Relaxed crystal structures

Li2FeF4 (Cmcm), relaxed in r2SCAN+U:
{"group": "Cmcm", "cell": {"a": 2.855, "b": 9.453, "c": 9.631}, "sites": [["Li", "8f", 0, 0.1255, 0.0644], ["Fe", "4c", 0, 0.3798, 0.25], ["F", "4c", 0, 0.0389, 0.25], ["F", "4b", 0, 0.5, 0], ["F", "8f", 0, 0.2218, 0.6173]]}

Li2FeF4 (Fdd2), relaxed in r2SCAN+U:
{"group": "Fdd2", "cell": {"a": 9.893, "b": 10.194, "c": 6.003}, "sites": [["Li", "16b", 0.0912, 0.2011, 0], ["Fe", "8a", 0, 0, 0.2895], ["F", "16b", 0.0813, 0.384, 0.5228], ["F", "16b", 0.0927, 0.3779, 0.9975]]}

Li2ZnF4 (Fd-3m), relaxed in r2SCAN+U:
{"group": "Fd-3m", "origin": 2, "cell": {"a": 8.268}, "sites": [["Li", "16c", 0, 0, 0], ["Zn", "8b", 0.375, 0.375, 0.375], ["F", "32e", 0.242, 0.242, 0.242]]}

Li2FeF4 (C2), relaxed in r2SCAN+U:
{"group": "C2", "cell": {"a": 4.928, "b": 10.275, "c": 3.261, "beta": 91.95}, "sites": [["Li", "2a", 0, 0.281, 0], ["Li", "2b", 0, 0.7317, 0.5], ["Fe", "2a", 0, 0.0022, 0], ["F", "4c", 0.2251, 0.8661, 0.2639], ["F", "4c", 0.229, 0.1443, 0.2145]]}

Li2FeF4 (C2/m), relaxed in r2SCAN+U:
{"group": "C2/m", "cell": {"a": 5.688, "b": 8.699, "c": 3.015, "beta": 90.42}, "sites": [["Li", "4e", 0.25, 0.25, 0], ["Fe", "2c", 0, 0, 0.5], ["F", "4h", 0, 0.2386, 0.5], ["F", "4i", 0.2401, 0, 0.9803]]}

Li2FeF4 (P21/c), relaxed in r2SCAN+U:
{"group": "P2_1/c", "cell": {"a": 5.1, "b": 4.786, "c": 5.616, "beta": 91.19}, "sites": [["Li", "4e", 0.5069, 0.4981, 0.7679], ["Fe", "2a", 0, 0, 0], ["F", "4e", 0.3528, 0.2354, -0.0021], ["F", "4e", 0.1844, 0.7453, 0.7432]]}

Li2FeF4 (P-42m), relaxed in r2SCAN+U:
{"group": "P-42m", "cell": {"a": 4.203, "c": 4.963}, "sites": [["Li", "2f", 0.5, 0, 0.5], ["Fe", "1a", 0, 0, 0], ["F", "4n", 0.2353, 0.2353, 0.2785]]}
